Relaxed surfaces of EuMn2As2 (P-3m1)

Miller indices refer to the conventional cell with roughly a = 4.3 Å, c = 7.2 Å. A slab's termination, or an adsorbate's site, needn't be the most stable one. Unless it was free, the lattice is the bulk crystal's, which may come from another functional.

A (10-10) slab (4 As, 2 Eu and 4 Mn atoms, net moment 12.1 μB), relaxed in RPBE with the first 5 atoms held:
10
Lattice="4.2595 0 0 0 7.1167 0 0 0 21.6081" pbc="T T F"
Eu 0 6.929 6.775
As 2.13 5.107 7.712
As 0 1.9 8.939
Mn 0 4.394 8.939
Mn 2.13 3.193 9.645
Eu 2.13 7.005 10.14
Mn 0 2.819 11.242
As 0 5.334 11.427
As 2.13 2.026 12.148
Mn 2.13 4.403 12.15

A (10-10) slab (4 As, 2 Eu and 4 Mn atoms, net moment 12.1 μB), relaxed in RPBE with the first 5 atoms held:
10
Lattice="4.2595 0 0 0 7.1167 0 0 0 21.6081" pbc="T T F"
As 2.13 2.079 6.929
Mn 2.13 4.452 6.967
As 0 5.372 7.703
Mn 0 2.854 7.858
Eu 2.13 7.092 8.939
Mn 2.13 3.224 9.467
Mn 0 4.495 10.12
As 0 1.967 10.189
As 2.13 5.145 11.394
Eu 0 6.975 12.325

A (10-10) slab with N added as an adsorbate (8 As, 4 Eu, 8 Mn and 1 N atoms, net moment 25.3 μB), relaxed in RPBE with the first 10 atoms held:
21
Lattice="4.2595 7.1167 0 -4.2595 7.1167 0 0 0 21.6081" pbc="T T F"
As -2.13 9.196 6.929
As 2.13 9.196 6.929
Mn -2.13 4.452 6.967
Mn 2.13 4.452 6.967
As 0 5.372 7.703
As 0 12.489 7.703
Mn 0 2.854 7.858
Mn 0 9.971 7.858
Eu -2.13 7.092 8.939
Eu 2.13 7.092 8.939
Mn -2.13 10.337 9.331
Mn 2.13 10.443 9.484
As 0.025 2.037 10.189
Mn 0.082 4.542 10.196
As -0.025 9.154 10.189
Mn -0.082 11.658 10.196
As -2.13 5.125 11.366
As 2.13 5.147 11.437
Eu 0.001 7.067 12.389
Eu -0.001 14.184 12.389
N 2.13 6.457 12.824

A (10-10) slab with N added as an adsorbate (8 As, 4 Eu, 8 Mn and 1 N atoms, net moment 27.1 μB), relaxed in RPBE with the first 10 atoms held:
21
Lattice="4.2595 7.1167 0 -4.2595 7.1167 0 0 0 21.6081" pbc="T T F"
Eu 0 6.929 6.775
Eu 0 14.046 6.775
As -2.13 5.107 7.712
As 2.13 5.107 7.712
As 0 1.9 8.939
Mn 0 4.394 8.939
As 0 9.017 8.939
Mn 0 11.511 8.939
Mn -2.13 10.31 9.645
Mn 2.13 10.31 9.645
Eu -2.13 6.985 10.182
Eu 2.13 7.008 10.153
Mn 0 2.832 11.239
Mn 0 9.948 11.239
As 0.073 5.289 11.429
As -0.073 12.406 11.429
As -2.13 9.229 12.112
As 2.13 9.168 12.135
Mn -2.13 4.429 12.153
Mn 2.13 4.442 12.426
N 2.13 4.771 13.916

A (10-10) slab with O added as an adsorbate (8 As, 4 Eu, 8 Mn and 1 O atoms, net moment 23.6 μB), relaxed in RPBE with the first 10 atoms held:
21
Lattice="4.2595 7.1167 0 -4.2595 7.1167 0 0 0 21.6081" pbc="T T F"
As -2.13 9.196 6.929
As 2.13 9.196 6.929
Mn -2.13 4.452 6.967
Mn 2.13 4.452 6.967
As 0 5.372 7.703
As 0 12.489 7.703
Mn 0 2.854 7.858
Mn 0 9.971 7.858
Eu -2.13 7.092 8.939
Eu 2.13 7.092 8.939
Mn -2.13 10.316 9.455
Mn 2.13 10.383 9.579
Mn -0.024 4.507 10.137
Mn 0.024 11.623 10.137
As 0.019 1.963 10.183
As -0.019 9.079 10.183
As 2.13 5.011 11.28
As -2.13 5.179 11.39
Eu 0.301 7.028 12.548
Eu 3.959 7.028 12.548
O 2.13 7.502 13.494

A (10-10) slab (8 As, 4 Eu and 8 Mn atoms, net moment 24.4 μB), relaxed in RPBE with the first 10 atoms held:
20
Lattice="4.2595 7.1167 0 -4.2595 7.1167 0 0 0 21.6081" pbc="T T F"
As -2.13 9.196 6.929
As 2.13 9.196 6.929
Mn -2.13 4.452 6.967
Mn 2.13 4.452 6.967
As 0 5.372 7.703
As 0 12.489 7.703
Mn 0 2.854 7.858
Mn 0 9.971 7.858
Eu -2.13 7.092 8.939
Eu 2.13 7.092 8.939
Mn -2.13 10.335 9.474
Mn 2.13 10.339 9.475
Mn 0 4.495 10.121
Mn 0 11.612 10.121
As 0 1.968 10.195
As 0 9.085 10.195
As -2.13 5.146 11.395
As 2.13 5.141 11.396
Eu 0.002 6.972 12.328
Eu -0.002 14.089 12.328
